Relaxed structures from a DFT study of the reaction AsH3(g) → AsH2* + H* (dissociative adsorption) at neighbouring atoms of two dimers in one row (bare Si and bare Si) on otherwise H-covered Si(001)-2×1

They can include metastable forms and reference structures, such as a clean host or a free molecule. Learned potentials proposed many of the starting structures, and made any amorphous part.

A slab (H46Si112), relaxed in r2SCAN+rVV10 with the first 64 atoms held:
158
Lattice="15.3748 0 0 0 15.3748 0 0 0 25" pbc="T T F"
H 1.922 0.789 6
H 5.766 0.789 6
H 9.609 0.789 6
H 13.453 0.789 6
H 1.922 3.055 6
H 5.766 3.055 6
H 9.609 3.055 6
H 13.453 3.055 6
H 1.922 4.633 6
H 5.766 4.633 6
H 9.609 4.633 6
H 13.453 4.633 6
H 1.922 6.899 6
H 5.766 6.899 6
H 9.609 6.899 6
H 13.453 6.899 6
H 1.922 8.476 6
H 5.766 8.476 6
H 9.609 8.476 6
H 13.453 8.476 6
H 1.922 10.742 6
H 5.766 10.742 6
H 9.609 10.742 6
H 13.453 10.742 6
H 1.922 12.32 6
H 5.766 12.32 6
H 9.609 12.32 6
H 13.453 12.32 6
H 1.922 14.586 6
H 5.766 14.586 6
H 9.609 14.586 6
H 13.453 14.586 6
Si 1.922 1.922 6.968
Si 5.766 1.922 6.968
Si 9.609 1.922 6.968
Si 13.453 1.922 6.968
Si 1.922 5.766 6.968
Si 5.766 5.766 6.968
Si 9.609 5.766 6.968
Si 13.453 5.766 6.968
Si 1.922 9.609 6.968
Si 5.766 9.609 6.968
Si 9.609 9.609 6.968
Si 13.453 9.609 6.968
Si 1.922 13.453 6.968
Si 5.766 13.453 6.968
Si 9.609 13.453 6.968
Si 13.453 13.453 6.968
Si 0 1.922 8.327
Si 3.844 1.922 8.327
Si 7.687 1.922 8.327
Si 11.531 1.922 8.327
Si 0 5.766 8.327
Si 3.844 5.766 8.327
Si 7.687 5.766 8.327
Si 11.531 5.766 8.327
Si 0 9.609 8.327
Si 3.844 9.609 8.327
Si 7.687 9.609 8.327
Si 11.531 9.609 8.327
Si 0 13.453 8.327
Si 3.844 13.453 8.327
Si 7.687 13.453 8.327
Si 11.531 13.453 8.327
Si 3.876 0.001 9.682
Si 7.654 0 9.681
Si 11.571 0.001 9.677
Si 15.344 0.001 9.682
Si 3.875 3.843 9.681
Si 7.654 3.843 9.681
Si 11.571 3.842 9.677
Si 15.344 3.843 9.682
Si 3.875 7.688 9.683
Si 7.657 7.69 9.689
Si 11.557 7.693 9.692
Si 15.34 7.687 9.683
Si 3.874 11.53 9.683
Si 7.656 11.528 9.689
Si 11.556 11.525 9.693
Si 15.34 11.531 9.683
Si 9.615 0.005 10.943
Si 9.615 3.836 10.943
Si 1.923 0 10.957
Si 1.923 3.844 10.957
Si 1.92 7.687 10.957
Si 9.602 7.703 10.982
Si 1.92 11.532 10.957
Si 9.6 11.515 10.984
Si 5.765 0.002 11.121
Si 13.457 0.001 11.122
Si 5.764 3.841 11.12
Si 13.457 3.842 11.121
Si 5.763 7.689 11.125
Si 13.454 7.688 11.126
Si 5.762 11.531 11.125
Si 13.453 11.531 11.126
Si 1.923 1.922 12.273
Si 9.613 1.921 12.266
Si 1.923 5.765 12.274
Si 9.622 5.759 12.255
Si 1.917 9.61 12.272
Si 1.923 13.453 12.274
Si 9.62 13.458 12.257
Si 9.621 9.607 12.354
Si 5.766 1.922 12.525
Si 13.455 1.921 12.524
Si 5.758 5.763 12.516
Si 13.458 5.763 12.522
Si 5.743 9.61 12.528
Si 13.462 9.61 12.529
Si 5.761 13.455 12.519
Si 13.456 13.456 12.523
Si 7.795 5.753 13.731
Si 7.798 13.461 13.736
Si 0.111 1.922 13.766
Si 3.736 1.922 13.766
Si 7.8 1.922 13.76
Si 11.423 1.921 13.761
Si 0.11 5.764 13.766
Si 3.735 5.765 13.767
Si 11.428 5.763 13.754
Si 0.112 9.609 13.771
Si 3.721 9.61 13.77
Si 7.726 9.62 13.841
Si 11.464 9.612 13.806
Si 0.11 13.454 13.766
Si 3.735 13.454 13.767
Si 11.426 13.454 13.755
Si 8.425 7.675 14.89
Si 8.415 11.552 14.928
Si 0.719 0.001 14.986
Si 3.127 0.001 14.986
Si 0.719 3.843 14.986
Si 3.127 3.843 14.986
Si 8.408 3.847 14.976
Si 10.815 3.846 14.979
Si 0.717 7.685 14.987
Si 3.126 7.685 14.989
Si 10.824 7.68 14.979
Si 0.717 11.534 14.987
Si 3.125 11.535 14.99
Si 10.818 11.541 14.983
Si 8.406 15.372 14.976
Si 10.814 15.372 14.979
H 0.183 0 16.379
H 3.662 0.001 16.38
H 0.183 3.843 16.38
H 3.663 3.844 16.38
H 11.35 3.848 16.373
H 7.867 3.856 16.367
H 11.325 7.638 16.384
H 0.181 7.684 16.381
H 3.661 7.687 16.382
H 0.18 11.533 16.381
H 3.66 11.533 16.383
H 11.335 11.58 16.383
H 7.867 15.363 16.368
H 11.349 15.372 16.373

A slab (AsH49Si112), relaxed in r2SCAN+rVV10 with the first 64 atoms held:
162
Lattice="15.3748 0 0 0 15.3748 0 0 0 25" pbc="T T F"
H 1.922 0.789 6
H 5.766 0.789 6
H 9.609 0.789 6
H 13.453 0.789 6
H 1.922 3.055 6
H 5.766 3.055 6
H 9.609 3.055 6
H 13.453 3.055 6
H 1.922 4.633 6
H 5.766 4.633 6
H 9.609 4.633 6
H 13.453 4.633 6
H 1.922 6.899 6
H 5.766 6.899 6
H 9.609 6.899 6
H 13.453 6.899 6
H 1.922 8.476 6
H 5.766 8.476 6
H 9.609 8.476 6
H 13.453 8.476 6
H 1.922 10.742 6
H 5.766 10.742 6
H 9.609 10.742 6
H 13.453 10.742 6
H 1.922 12.32 6
H 5.766 12.32 6
H 9.609 12.32 6
H 13.453 12.32 6
H 1.922 14.586 6
H 5.766 14.586 6
H 9.609 14.586 6
H 13.453 14.586 6
Si 1.922 1.922 6.968
Si 5.766 1.922 6.968
Si 9.609 1.922 6.968
Si 13.453 1.922 6.968
Si 1.922 5.766 6.968
Si 5.766 5.766 6.968
Si 9.609 5.766 6.968
Si 13.453 5.766 6.968
Si 1.922 9.609 6.968
Si 5.766 9.609 6.968
Si 9.609 9.609 6.968
Si 13.453 9.609 6.968
Si 1.922 13.453 6.968
Si 5.766 13.453 6.968
Si 9.609 13.453 6.968
Si 13.453 13.453 6.968
Si 0 1.922 8.327
Si 3.844 1.922 8.327
Si 7.687 1.922 8.327
Si 11.531 1.922 8.327
Si 0 5.766 8.327
Si 3.844 5.766 8.327
Si 7.687 5.766 8.327
Si 11.531 5.766 8.327
Si 0 9.609 8.327
Si 3.844 9.609 8.327
Si 7.687 9.609 8.327
Si 11.531 9.609 8.327
Si 0 13.453 8.327
Si 3.844 13.453 8.327
Si 7.687 13.453 8.327
Si 11.531 13.453 8.327
Si 7.657 0 9.688
Si 11.559 0 9.688
Si 15.338 -0.001 9.687
Si 3.871 3.843 9.68
Si 7.652 3.844 9.681
Si 11.563 3.844 9.684
Si 15.34 3.843 9.683
Si 3.878 7.688 9.684
Si 7.657 7.686 9.682
Si 11.569 7.685 9.68
Si 15.342 7.688 9.684
Si 3.876 11.533 9.682
Si 7.654 11.532 9.684
Si 11.565 11.533 9.682
Si 15.34 11.531 9.686
Si 3.882 15.373 9.689
Si 1.919 3.841 10.958
Si 9.606 3.833 10.957
Si 1.923 7.691 10.958
Si 9.614 7.694 10.951
Si 1.922 11.534 10.957
Si 9.612 11.548 10.952
Si 1.922 15.372 10.956
Si 9.607 15.363 10.968
Si 5.76 3.833 11.118
Si 13.452 3.839 11.127
Si 5.77 7.699 11.124
Si 13.453 7.694 11.127
Si 5.761 11.545 11.122
Si 13.452 11.537 11.127
Si 5.773 15.361 11.137
Si 13.447 15.367 11.13
Si 1.919 1.919 12.273
Si 9.605 1.915 12.277
Si 1.917 5.766 12.27
Si 9.617 5.766 12.261
Si 1.925 9.612 12.276
Si 9.617 9.62 12.254
Si 9.584 13.448 12.298
Si 1.921 13.453 12.277
Si 5.765 1.917 12.527
Si 13.447 1.917 12.529
Si 5.743 5.763 12.503
Si 13.458 5.766 12.521
Si 5.778 9.624 12.52
Si 13.446 9.616 12.53
Si 13.429 13.449 12.542
Si 5.798 13.445 12.555
Si 7.771 5.72 13.736
Si 7.813 9.794 13.74
Si 0.106 1.917 13.767
Si 3.733 1.916 13.765
Si 7.793 1.896 13.772
Si 11.416 1.904 13.772
Si 0.11 5.765 13.77
Si 3.729 5.761 13.766
Si 11.427 5.752 13.763
Si 0.108 9.615 13.766
Si 3.746 9.621 13.765
Si 11.412 9.667 13.767
Si 7.814 13.343 13.832
Si 11.395 13.423 13.787
Si 0.1 13.452 13.764
Si 3.743 13.451 13.761
Si 8.451 7.748 14.7
Si 10.843 7.706 14.937
Si 0.715 3.84 14.985
Si 3.123 3.838 14.984
Si 8.411 3.825 14.987
Si 10.818 3.834 14.986
Si 0.719 7.693 14.983
Si 3.129 7.694 14.971
Si 0.716 11.535 14.987
Si 3.124 11.538 14.987
Si 10.687 11.533 15.023
Si 8.384 15.332 14.982
Si 0.717 15.37 14.986
Si 3.125 15.368 14.985
Si 10.795 15.358 14.988
Si 8.259 11.518 15.322
H 11.382 11.511 16.349
H 0.183 -0.001 16.381
H 3.659 0.001 16.379
H 7.868 0.009 16.384
H 11.332 0.005 16.382
H 0.184 3.844 16.382
H 3.659 3.845 16.379
H 7.869 3.863 16.381
H 11.343 3.852 16.385
H 0.197 7.689 16.383
H 3.666 7.683 16.37
H 11.211 7.694 16.388
H 0.181 11.529 16.382
H 3.652 11.538 16.384
As 7.638 7.924 16.976
H 6.201 8.317 17.137
H 7.701 6.702 17.846
H 8.314 8.937 17.841

A slab (AsH49Si112), relaxed in r2SCAN+rVV10 with the first 64 atoms held:
162
Lattice="15.3748 0 0 0 15.3748 0 0 0 25" pbc="T T F"
H 1.922 0.789 6
H 5.766 0.789 6
H 9.609 0.789 6
H 13.453 0.789 6
H 1.922 3.055 6
H 5.766 3.055 6
H 9.609 3.055 6
H 13.453 3.055 6
H 1.922 4.633 6
H 5.766 4.633 6
H 9.609 4.633 6
H 13.453 4.633 6
H 1.922 6.899 6
H 5.766 6.899 6
H 9.609 6.899 6
H 13.453 6.899 6
H 1.922 8.476 6
H 5.766 8.476 6
H 9.609 8.476 6
H 13.453 8.476 6
H 1.922 10.742 6
H 5.766 10.742 6
H 9.609 10.742 6
H 13.453 10.742 6
H 1.922 12.32 6
H 5.766 12.32 6
H 9.609 12.32 6
H 13.453 12.32 6
H 1.922 14.586 6
H 5.766 14.586 6
H 9.609 14.586 6
H 13.453 14.586 6
Si 1.922 1.922 6.968
Si 5.766 1.922 6.968
Si 9.609 1.922 6.968
Si 13.453 1.922 6.968
Si 1.922 5.766 6.968
Si 5.766 5.766 6.968
Si 9.609 5.766 6.968
Si 13.453 5.766 6.968
Si 1.922 9.609 6.968
Si 5.766 9.609 6.968
Si 9.609 9.609 6.968
Si 13.453 9.609 6.968
Si 1.922 13.453 6.968
Si 5.766 13.453 6.968
Si 9.609 13.453 6.968
Si 13.453 13.453 6.968
Si 0 1.922 8.327
Si 3.844 1.922 8.327
Si 7.687 1.922 8.327
Si 11.531 1.922 8.327
Si 0 5.766 8.327
Si 3.844 5.766 8.327
Si 7.687 5.766 8.327
Si 11.531 5.766 8.327
Si 0 9.609 8.327
Si 3.844 9.609 8.327
Si 7.687 9.609 8.327
Si 11.531 9.609 8.327
Si 0 13.453 8.327
Si 3.844 13.453 8.327
Si 7.687 13.453 8.327
Si 11.531 13.453 8.327
Si 3.877 0 9.684
Si 7.654 0 9.684
Si 11.565 0 9.683
Si 15.342 0 9.684
Si 3.876 3.844 9.684
Si 7.654 3.844 9.684
Si 11.564 3.844 9.684
Si 15.342 3.844 9.684
Si 3.876 7.687 9.684
Si 7.654 7.688 9.684
Si 11.564 7.687 9.683
Si 15.342 7.687 9.684
Si 3.876 11.531 9.684
Si 7.654 11.531 9.684
Si 11.564 11.531 9.683
Si 15.342 11.531 9.684
Si 1.922 0 10.959
Si 9.61 0.001 10.956
Si 1.922 3.844 10.958
Si 9.609 3.844 10.958
Si 1.922 7.687 10.959
Si 9.61 7.686 10.956
Si 1.922 11.531 10.959
Si 9.61 11.531 10.957
Si 5.765 -0.001 11.126
Si 13.453 0.001 11.125
Si 5.765 3.844 11.126
Si 13.453 3.844 11.127
Si 5.765 7.687 11.126
Si 13.452 7.687 11.126
Si 5.765 11.531 11.125
Si 13.452 11.531 11.126
Si 1.922 1.922 12.274
Si 9.609 1.922 12.274
Si 1.922 5.765 12.274
Si 9.609 5.766 12.273
Si 1.922 9.609 12.275
Si 9.61 9.608 12.271
Si 1.923 13.453 12.275
Si 9.612 13.454 12.271
Si 5.765 1.922 12.527
Si 13.452 1.922 12.528
Si 5.765 5.765 12.527
Si 13.452 5.766 12.528
Si 5.764 9.61 12.527
Si 13.451 9.609 12.527
Si 5.765 13.451 12.527
Si 13.453 13.454 12.527
Si 0.109 1.922 13.768
Si 3.735 1.922 13.768
Si 7.797 1.921 13.767
Si 11.421 1.922 13.769
Si 0.109 5.765 13.768
Si 3.734 5.766 13.768
Si 7.796 5.765 13.767
Si 11.421 5.767 13.768
Si 0.107 9.608 13.766
Si 3.734 9.609 13.771
Si 7.797 9.61 13.761
Si 11.42 9.609 13.768
Si 0.108 13.454 13.766
Si 3.735 13.452 13.77
Si 7.8 13.451 13.761
Si 11.422 13.455 13.767
Si 0.718 0 14.988
Si 3.127 0 14.988
Si 10.811 0 14.989
Si 0.718 3.843 14.987
Si 3.126 3.844 14.988
Si 8.404 3.843 14.987
Si 10.812 3.844 14.987
Si 0.717 7.687 14.987
Si 3.125 7.687 14.989
Si 8.402 7.689 14.984
Si 10.81 7.688 14.988
Si 0.712 11.531 14.985
Si 3.119 11.531 14.988
Si 8.398 11.53 14.987
Si 10.807 11.533 14.982
Si 8.403 15.373 14.987
H 0.182 -0.001 16.381
H 3.663 -0.002 16.382
H 7.864 -0.001 16.379
H 11.346 0 16.382
H 0.182 3.843 16.381
H 3.661 3.844 16.381
H 7.869 3.843 16.381
H 11.347 3.845 16.381
H 0.181 7.687 16.381
H 3.659 7.687 16.383
H 7.867 7.686 16.379
H 11.344 7.689 16.382
H 0.178 11.531 16.379
H 3.639 11.532 16.387
H 11.334 11.532 16.38
H 6.174 11.302 16.782
As 7.584 11.667 17.223
H 7.922 10.211 17.501

A slab (AsH49Si112), relaxed in r2SCAN+rVV10 with the first 64 atoms held:
162
Lattice="15.3748 0 0 0 15.3748 0 0 0 25" pbc="T T F"
H 1.922 0.789 6
H 5.766 0.789 6
H 9.609 0.789 6
H 13.453 0.789 6
H 1.922 3.055 6
H 5.766 3.055 6
H 9.609 3.055 6
H 13.453 3.055 6
H 1.922 4.633 6
H 5.766 4.633 6
H 9.609 4.633 6
H 13.453 4.633 6
H 1.922 6.899 6
H 5.766 6.899 6
H 9.609 6.899 6
H 13.453 6.899 6
H 1.922 8.476 6
H 5.766 8.476 6
H 9.609 8.476 6
H 13.453 8.476 6
H 1.922 10.742 6
H 5.766 10.742 6
H 9.609 10.742 6
H 13.453 10.742 6
H 1.922 12.32 6
H 5.766 12.32 6
H 9.609 12.32 6
H 13.453 12.32 6
H 1.922 14.586 6
H 5.766 14.586 6
H 9.609 14.586 6
H 13.453 14.586 6
Si 1.922 1.922 6.968
Si 5.766 1.922 6.968
Si 9.609 1.922 6.968
Si 13.453 1.922 6.968
Si 1.922 5.766 6.968
Si 5.766 5.766 6.968
Si 9.609 5.766 6.968
Si 13.453 5.766 6.968
Si 1.922 9.609 6.968
Si 5.766 9.609 6.968
Si 9.609 9.609 6.968
Si 13.453 9.609 6.968
Si 1.922 13.453 6.968
Si 5.766 13.453 6.968
Si 9.609 13.453 6.968
Si 13.453 13.453 6.968
Si 0 1.922 8.327
Si 3.844 1.922 8.327
Si 7.687 1.922 8.327
Si 11.531 1.922 8.327
Si 0 5.766 8.327
Si 3.844 5.766 8.327
Si 7.687 5.766 8.327
Si 11.531 5.766 8.327
Si 0 9.609 8.327
Si 3.844 9.609 8.327
Si 7.687 9.609 8.327
Si 11.531 9.609 8.327
Si 0 13.453 8.327
Si 3.844 13.453 8.327
Si 7.687 13.453 8.327
Si 11.531 13.453 8.327
Si 3.876 0 9.684
Si 7.655 0 9.684
Si 11.564 0 9.684
Si 15.342 0 9.684
Si 3.876 3.844 9.684
Si 7.654 3.844 9.684
Si 11.564 3.844 9.685
Si 15.341 3.844 9.684
Si 3.876 7.687 9.684
Si 7.654 7.687 9.684
Si 11.564 7.687 9.683
Si 15.342 7.687 9.684
Si 3.876 11.531 9.683
Si 7.654 11.531 9.684
Si 11.565 11.531 9.684
Si 15.342 11.531 9.684
Si 1.922 -0.001 10.959
Si 9.61 0 10.958
Si 1.922 3.844 10.958
Si 9.609 3.844 10.959
Si 1.922 7.688 10.958
Si 9.61 7.687 10.957
Si 1.922 11.531 10.959
Si 9.61 11.531 10.957
Si 5.765 0 11.126
Si 13.453 0 11.126
Si 5.765 3.844 11.126
Si 13.452 3.844 11.127
Si 5.765 7.687 11.125
Si 13.453 7.687 11.125
Si 5.764 11.531 11.124
Si 13.453 11.531 11.126
Si 1.922 1.922 12.274
Si 9.609 1.921 12.274
Si 1.921 5.766 12.274
Si 9.609 5.766 12.274
Si 1.922 9.609 12.275
Si 9.612 9.609 12.272
Si 1.923 13.453 12.275
Si 9.612 13.452 12.273
Si 5.765 1.922 12.527
Si 13.452 1.921 12.528
Si 5.765 5.766 12.527
Si 13.452 5.766 12.528
Si 5.763 9.61 12.525
Si 13.453 9.608 12.527
Si 5.763 13.452 12.526
Si 13.454 13.454 12.527
Si 0.109 1.921 13.768
Si 3.734 1.921 13.768
Si 7.796 1.921 13.767
Si 11.421 1.921 13.769
Si 0.109 5.766 13.768
Si 3.734 5.766 13.768
Si 7.796 5.767 13.767
Si 11.421 5.766 13.769
Si 0.109 9.609 13.767
Si 3.734 9.61 13.769
Si 7.796 9.613 13.759
Si 11.423 9.609 13.768
Si 7.797 13.45 13.759
Si 0.11 13.453 13.767
Si 3.735 13.451 13.771
Si 11.423 13.452 13.769
Si 0.718 0 14.988
Si 3.127 0 14.988
Si 0.718 3.844 14.987
Si 3.126 3.844 14.987
Si 8.404 3.844 14.987
Si 10.812 3.844 14.988
Si 0.718 7.688 14.987
Si 3.127 7.688 14.988
Si 8.402 7.692 14.984
Si 10.811 7.689 14.988
Si 0.716 11.531 14.986
Si 3.124 11.531 14.992
Si 8.399 11.531 14.988
Si 10.808 11.53 14.985
Si 8.403 15.371 14.984
Si 10.811 15.373 14.988
H 0.183 -0.001 16.381
H 3.663 0.001 16.382
H 11.344 -0.001 16.383
H 0.183 3.843 16.381
H 3.661 3.844 16.381
H 7.868 3.844 16.381
H 11.347 3.844 16.382
H 0.182 7.688 16.381
H 3.663 7.688 16.382
H 7.865 7.688 16.378
H 11.344 7.69 16.383
H 0.179 11.53 16.379
H 3.652 11.53 16.387
H 11.33 11.53 16.384
H 7.865 15.37 16.378
As 7.358 11.528 17.13
H 8.224 10.381 17.625
H 8.319 12.564 17.689
